Relaxed surfaces of CaTh2FN3 (R-3m)

Miller indices refer to the conventional cell with roughly a = 3.8 Å, c = 53.5 Å. A slab's termination, or an adsorbate's site, needn't be the most stable one. Unless it was free, the lattice is the bulk crystal's, which may come from another functional.

A (0001) slab (2 Ca, 2 F, 6 N and 4 Th atoms), relaxed in r2SCAN+rVV10:
14
Lattice="3.7978 0 0 -1.8989 3.289 0 0 0 32.0963" pbc="T T F"
F 0 0 7.794
Ca 0 2.193 8.596
N 1.899 1.096 10.174
Th 0 0 11.408
N 0 2.193 12.632
Th 1.899 1.096 14.507
N 0 0 15.114
N 1.899 1.096 16.982
Th 0 0 17.589
N 0 2.193 19.464
Th 1.899 1.096 20.688
N 0 0 21.922
Ca 0 2.193 23.501
F 1.899 1.096 24.302

A (0001) slab (4 Ca, 4 F, 12 N and 8 Th atoms), relaxed in r2SCAN+rVV10 with the first 16 atoms held:
28
Lattice="3.7978 0 0 -1.8989 3.289 0 0 0 50.1562" pbc="T T F"
N 0 0 15.115
N 1.899 1.096 16.981
Th 0 0 17.589
N 0 2.193 19.464
Th 1.899 1.096 20.687
N 0 0 21.923
Ca 0 2.193 23.496
F 1.899 1.096 24.286
F 0 2.193 25.87
Ca 1.899 1.096 26.661
N 0 0 28.233
Th 0 2.193 29.47
N 1.899 1.096 30.692
Th 0 0 32.567
N 0 2.193 33.175
N 0 0 35.041
F 0 0 7.794
Ca 0 2.193 8.596
N 1.899 1.096 10.174
Th 0 0 11.408
N 0 2.193 12.632
Th 1.899 1.096 14.507
Th 0 2.193 35.649
N 1.899 1.096 37.524
Th 0 0 38.748
N 0 2.193 39.982
Ca 1.899 1.096 41.561
F 0 0 42.362
